Relaxed structures: MgInAlTe4

A uniaxial stress strained MgInAlTe4 along [100]. Positive strain is tensile. The atoms and the rest of the lattice relaxed, so that the only stress is the imposed one.

MgInAlTe4 (I-4), relaxed in r2SCAN+SOC (our DFT code):
{"group": "I-4", "cell": {"a": 6.239, "c": 12.352}, "sites": [["Al", "2b", 0, 0, 0.5], ["In", "2d", 0, 0.5, 0.75], ["Mg", "2a", 0, 0, 0], ["Te", "8g", 0.217, 0.2579, 0.3711]]}

MgInAlTe4 (I-4), relaxed in PBEsol+D3 (SIESTA):
{"group": "I-4", "cell": {"a": 6.058, "c": 12.099}, "sites": [["Al", "2b", 0, 0, 0.5], ["In", "2d", 0, 0.5, 0.75], ["Mg", "2a", 0, 0, 0], ["Te", "8g", 0.2031, 0.2727, 0.3655]]}

MgInAlTe4 (I-4), -2% uniaxial strain along [100], relaxed in r2SCAN (our DFT code):
{"group": "C2", "cell": {"a": 8.757, "b": 12.431, "c": 6.113, "beta": 134.16}, "sites": [["Al", "2a", 0, 0.5008, 0], ["In", "2b", 0, 0.2495, 0.5], ["Mg", "2a", 0, 0.9989, 0], ["Te", "4c", 0.2176, 0.6292, 0.9566], ["Te", "4c", 0.243, 0.8712, 0.5283]]}

MgInAlTe4 (I-4), -2% uniaxial strain along [100], relaxed in PBEsol (our DFT code):
{"group": "C2", "cell": {"a": 8.621, "b": 12.299, "c": 6.016, "beta": 134.16}, "sites": [["Al", "2a", 0, 0.5007, 0], ["In", "2b", 0, 0.2494, 0.5], ["Mg", "2a", 0, 0.9991, 0], ["Te", "4c", 0.21, 0.6326, 0.9411], ["Te", "4c", 0.2354, 0.8678, 0.5283]]}

MgInAlTe4 (I-4), -2% uniaxial strain along [100], relaxed in PBEsol+D3 (SIESTA):
{"group": "C2", "cell": {"a": 8.509, "b": 12.191, "c": 5.94, "beta": 134.11}, "sites": [["Al", "2a", 0, 0.5006, 0], ["In", "2b", 0, 0.2493, 0.5], ["Mg", "2a", 0, 0.9991, 0], ["Te", "4c", 0.2043, 0.6346, 0.9288], ["Te", "4c", 0.2288, 0.8659, 0.5278]]}

MgInAlTe4 (I-4), -1% uniaxial strain along [100], relaxed in r2SCAN (our DFT code):
{"group": "C2", "cell": {"a": 8.788, "b": 12.383, "c": 6.175, "beta": 134.58}, "sites": [["Al", "2a", 0, 0.5004, 0], ["In", "2b", 0, 0.2496, 0.5], ["Mg", "2a", 0, 0.9994, 0], ["Te", "4c", 0.2171, 0.6291, 0.9577], ["Te", "4c", 0.2425, 0.8711, 0.5267]]}

MgInAlTe4 (I-4), -1% uniaxial strain along [100], relaxed in PBEsol (our DFT code):
{"group": "C2", "cell": {"a": 8.651, "b": 12.254, "c": 6.077, "beta": 134.58}, "sites": [["Al", "2a", 0, 0.5004, 0], ["In", "2b", 0, 0.2497, 0.5], ["Mg", "2a", 0, 0.9995, 0], ["Te", "4c", 0.2096, 0.6325, 0.9424], ["Te", "4c", 0.2349, 0.8677, 0.5267]]}

MgInAlTe4 (I-4), -1% uniaxial strain along [100], relaxed in PBEsol+D3 (SIESTA):
{"group": "C2", "cell": {"a": 8.541, "b": 12.144, "c": 6.001, "beta": 134.56}, "sites": [["Al", "2a", 0, 0.5004, 0], ["In", "2b", 0, 0.2497, 0.5], ["Mg", "2a", 0, 0.9995, 0], ["Te", "4c", 0.2038, 0.6345, 0.9298], ["Te", "4c", 0.2282, 0.8658, 0.5262]]}

MgInAlTe4 (I-4), +1% uniaxial strain along [100], relaxed in r2SCAN (our DFT code):
{"group": "C2", "cell": {"a": 8.847, "b": 12.303, "c": 6.217, "beta": 134.6}, "sites": [["Al", "2a", 0, 0.4996, 0], ["In", "2b", 0, 0.7503, 0.5], ["Mg", "2a", 0, 0.0006, 0], ["Te", "4c", 0.2181, 0.371, 0.9599], ["Te", "4c", 0.2437, 0.1288, 0.527]]}

MgInAlTe4 (I-4), +1% uniaxial strain along [100], relaxed in PBEsol (our DFT code):
{"group": "C2", "cell": {"a": 8.707, "b": 12.171, "c": 6.118, "beta": 134.59}, "sites": [["Al", "2a", 0, 0.4996, 0], ["In", "2b", 0, 0.7503, 0.5], ["Mg", "2a", 0, 0.0005, 0], ["Te", "4c", 0.2105, 0.3675, 0.9445], ["Te", "4c", 0.2361, 0.1323, 0.5269]]}

MgInAlTe4 (I-4), +1% uniaxial strain along [100], relaxed in PBEsol+D3 (SIESTA):
{"group": "C2", "cell": {"a": 8.589, "b": 12.066, "c": 6.031, "beta": 134.54}, "sites": [["Al", "2a", 0, 0.4996, 0], ["In", "2b", 0, 0.7504, 0.5], ["Mg", "2a", 0, 0.0005, 0], ["Te", "4c", 0.2044, 0.3654, 0.9312], ["Te", "4c", 0.2292, 0.1343, 0.5263]]}

MgInAlTe4 (I-4), +2% uniaxial strain along [100], relaxed in r2SCAN (our DFT code):
{"group": "C2", "cell": {"a": 8.874, "b": 12.265, "c": 6.197, "beta": 134.2}, "sites": [["Al", "2a", 0, 0.4991, 0], ["In", "2b", 0, 0.7505, 0.5], ["Mg", "2a", 0, 0.0011, 0], ["Te", "4c", 0.2192, 0.371, 0.9608], ["Te", "4c", 0.2454, 0.1286, 0.5288]]}

MgInAlTe4 (I-4), +2% uniaxial strain along [100], relaxed in PBEsol (our DFT code):
{"group": "C2", "cell": {"a": 8.734, "b": 12.132, "c": 6.097, "beta": 134.2}, "sites": [["Al", "2a", 0, 0.4992, 0], ["In", "2b", 0, 0.7505, 0.5], ["Mg", "2a", 0, 0.001, 0], ["Te", "4c", 0.2118, 0.3675, 0.9455], ["Te", "4c", 0.2377, 0.1321, 0.5288]]}

MgInAlTe4 (I-4), +2% uniaxial strain along [100], relaxed in r2SCAN+SOC (our DFT code):
{"group": "C2", "cell": {"a": 8.875, "b": 12.273, "c": 6.197, "beta": 134.19}, "sites": [["Al", "2a", 0, 0.4991, 0], ["In", "2b", 0, 0.7505, 0.5], ["Mg", "2a", 0, 0.0011, 0], ["Te", "4c", 0.2193, 0.3711, 0.9607], ["Te", "4c", 0.2453, 0.1285, 0.5287]]}

MgInAlTe4 (I-4), +2% uniaxial strain along [100], relaxed in PBEsol+D3 (SIESTA):
{"group": "C2", "cell": {"a": 8.61, "b": 12.025, "c": 6.01, "beta": 134.11}, "sites": [["Al", "2a", 0, 0.4994, 0], ["In", "2b", 0, 0.7508, 0.5], ["Mg", "2a", 0, 0.0009, 0], ["Te", "4c", 0.2055, 0.3653, 0.932], ["Te", "4c", 0.2306, 0.1342, 0.5281]]}

MgInAlTe4 (I-4), +2% uniaxial strain along [100], other dimensions held, relaxed in r2SCAN (our DFT code):
{"group": "C2", "cell": {"a": 8.91, "b": 12.343, "c": 6.237, "beta": 134.43}, "sites": [["Al", "2a", 0, 0.5007, 0], ["In", "2b", 0, 0.2496, 0.5], ["Mg", "2a", 0, 0.9992, 0], ["Te", "4c", 0.2199, 0.6283, 0.4765], ["Te", "4c", 0.2465, 0.8719, 0.9648]]}

MgInAlTe4 (I-4), +2% uniaxial strain along [100], other dimensions held, relaxed in PBEsol (our DFT code):
{"group": "C2", "cell": {"a": 8.769, "b": 12.212, "c": 6.139, "beta": 134.43}, "sites": [["Al", "2a", 0, 0.5006, 0], ["In", "2b", 0, 0.2496, 0.5], ["Mg", "2a", 0, 0.9993, 0], ["Te", "4c", 0.2127, 0.6317, 0.4769], ["Te", "4c", 0.2389, 0.8685, 0.9497]]}

MgInAlTe4 (I-4), +2% uniaxial strain along [100], other dimensions held, relaxed in PBEsol+D3 (SIESTA):
{"group": "C2", "cell": {"a": 8.658, "b": 12.099, "c": 6.061, "beta": 134.43}, "sites": [["Al", "2a", 0, 0.5006, 0], ["In", "2b", 0, 0.2496, 0.5], ["Mg", "2a", 0, 0.9994, 0], ["Te", "4c", 0.2063, 0.6339, 0.4777], ["Te", "4c", 0.2319, 0.8663, 0.9364]]}
